Relaxed structures: Fm-3m TaN(100) on Fm-3m Cu(111)

5 cells of TaN(100) on 9 of Cu(111), with [001] along [1-21]; the film is strained by +3.5% and −0.4% in the plane and −0.4% along its normal. The learned potential PET-MAD placed the film on the substrate, for up to three pairs of terminations. DFT then relaxed up to 6 Å on each side of the interface, with the rest of the substrate held and the rest of the film rigid, and the same atoms of each slab alone.

The interface (54 Cu, 30 N and 30 Ta atoms), relaxed in r2SCAN+rVV10:
114
Lattice="0 4.3716 0 -11.3577 -2.1858 0 0 0 38.4" pbc="T T F"
Cu -10.095 -1.462 7.346
Cu -8.833 0.724 7.346
Cu -6.309 0.724 7.346
Cu -3.785 0.724 7.346
Cu -1.261 0.724 7.346
Cu -7.571 2.909 7.346
Cu -5.047 2.909 7.346
Cu -2.523 2.909 7.346
Cu 0.001 2.909 7.346
Cu -8.834 -0.734 9.374
Cu -6.31 -0.734 9.374
Cu -10.096 1.452 9.374
Cu -7.572 1.452 9.374
Cu -5.048 1.452 9.374
Cu -2.524 1.452 9.374
Cu 0 1.452 9.374
Cu -3.786 3.638 9.374
Cu -1.262 3.638 9.374
Cu -11.353 -2.184 11.406
Cu -10.091 0.002 11.406
Cu -7.567 0.002 11.406
Cu -5.043 0.002 11.406
Cu -2.519 0.002 11.406
Cu -8.829 2.188 11.406
Cu -6.305 2.188 11.406
Cu -3.781 2.188 11.406
Cu -1.257 2.188 11.406
Cu -7.578 -1.437 13.447
Cu -6.308 0.756 13.445
Cu -1.262 0.75 13.442
Cu -10.094 -1.47 13.469
Cu -11.349 0.736 13.461
Cu -8.844 0.724 13.466
Cu -3.785 0.728 13.455
Cu -5.044 2.922 13.463
Cu -2.529 2.93 13.458
Cu -8.865 -0.756 15.532
Cu -11.336 -0.725 15.492
Cu -6.313 -0.688 15.457
Cu -5.021 1.446 15.509
Cu -7.592 1.484 15.459
Cu -2.536 1.469 15.484
Cu -3.798 3.632 15.543
Cu -1.252 3.685 15.455
Cu -10.091 1.42 15.576
Cu -7.598 0.035 17.445
Cu -6.317 2.215 17.408
Cu -1.239 2.226 17.42
Cu -2.502 0.022 17.522
Cu -5.081 0.018 17.64
Cu 0.001 0.036 17.556
Cu -8.829 2.217 17.686
Cu -3.77 2.209 17.673
Cu -10.112 0.03 17.821
N -3.603 2.118 19.849
Ta -3.548 -0.058 20.039
Ta -8.274 0.081 20.03
N -5.877 0.079 19.98
N -7.988 2.268 20.038
Ta -5.685 2.281 19.968
Ta -1.529 2.311 19.976
Ta -10.282 2.264 20.08
N -10.53 0.082 20.174
N -1.284 0.1 20.189
Ta -5.724 0.061 22.085
Ta -8.325 2.294 22.122
Ta -3.645 2.409 22.075
N -7.91 0.1 22.228
N -5.934 2.271 22.207
N -1.27 2.269 22.225
Ta -10.188 0.077 22.274
Ta -1.504 0.052 22.279
N -3.611 0.25 22.305
N -10.607 2.266 22.255
N -5.733 0.103 24.314
N -7.991 2.207 24.285
N -3.699 2.214 24.268
N -10.6 0.14 24.395
N -1.127 0.178 24.411
Ta -10.181 2.335 24.449
Ta -1.515 2.369 24.438
Ta -7.96 0.035 24.477
Ta -3.438 0.027 24.477
Ta -5.839 2.295 24.492
Ta -10.6 0.117 26.504
Ta -6.056 0.117 26.504
Ta -1.513 0.117 26.504
Ta -8.328 2.303 26.504
Ta -3.785 2.303 26.504
N -8.359 0.117 26.645
N -3.816 0.117 26.645
N -10.63 2.303 26.645
N -6.087 2.303 26.645
N -1.544 2.303 26.645
N -10.406 0.133 28.676
N -5.863 0.133 28.676
N -1.32 0.133 28.676
N -8.135 2.319 28.676
N -3.592 2.319 28.676
Ta -8.14 0.133 28.881
Ta -3.597 0.133 28.881
Ta -10.412 2.318 28.881
Ta -5.869 2.318 28.881
Ta -1.326 2.318 28.881
Ta -10.643 0.123 30.802
Ta -6.1 0.123 30.802
Ta -1.557 0.122 30.802
Ta -8.372 2.308 30.802
Ta -3.829 2.308 30.802
N -8.359 0.124 31.138
N -3.816 0.124 31.138
N -10.631 2.31 31.138
N -6.088 2.309 31.138
N -1.545 2.309 31.138

The strained slab of Fm-3m TaN(100) alone (30 N and 30 Ta atoms), relaxed in r2SCAN+rVV10:
60
Lattice="0 4.3716 0 -11.3577 -2.1858 0 0 0 25.6" pbc="T T F"
N -5.64 0.023 6.954
N -7.831 2.216 7.117
N -3.457 2.216 7.093
N -10.203 0.027 7.315
N -1.137 0.031 7.322
Ta -7.686 0.029 7.515
Ta -3.578 0.031 7.506
Ta -9.964 2.213 7.543
Ta -5.621 2.206 7.5
Ta -1.345 2.21 7.537
Ta -5.686 0.031 9.384
Ta -8.114 2.192 9.446
Ta -1.288 0.046 9.498
Ta -10.111 0.066 9.492
Ta -3.241 2.198 9.453
N -7.867 0.008 9.634
N -3.506 0.012 9.616
N -10.383 2.247 9.618
N -5.635 2.214 9.574
N -0.955 2.232 9.629
N -5.585 0.033 11.598
N -7.914 2.217 11.648
N -3.288 2.215 11.647
N -10.074 0.003 11.676
N -1.092 0.038 11.673
Ta -3.352 0.03 11.843
Ta -7.783 0.03 11.873
Ta -10.182 2.189 11.859
Ta -5.578 2.218 11.861
Ta -0.973 2.224 11.86
Ta -10.507 0.028 13.849
Ta -5.964 0.028 13.849
Ta -1.421 0.028 13.849
Ta -8.235 2.214 13.849
Ta -3.692 2.214 13.849
N -8.266 0.028 13.991
N -3.723 0.028 13.991
N -10.538 2.214 13.991
N -5.995 2.214 13.991
N -1.451 2.214 13.991
N -10.314 0.044 16.021
N -5.771 0.044 16.021
N -1.228 0.044 16.021
N -8.042 2.23 16.021
N -3.499 2.23 16.021
Ta -8.048 0.044 16.227
Ta -3.505 0.044 16.227
Ta -10.319 2.229 16.227
Ta -5.776 2.229 16.227
Ta -1.233 2.229 16.227
Ta -10.551 0.033 18.148
Ta -6.008 0.034 18.148
Ta -1.464 0.033 18.148
Ta -8.279 2.219 18.148
Ta -3.736 2.219 18.148
N -8.267 0.035 18.483
N -3.724 0.035 18.483
N -10.538 2.22 18.483
N -5.995 2.22 18.483
N -1.452 2.22 18.483
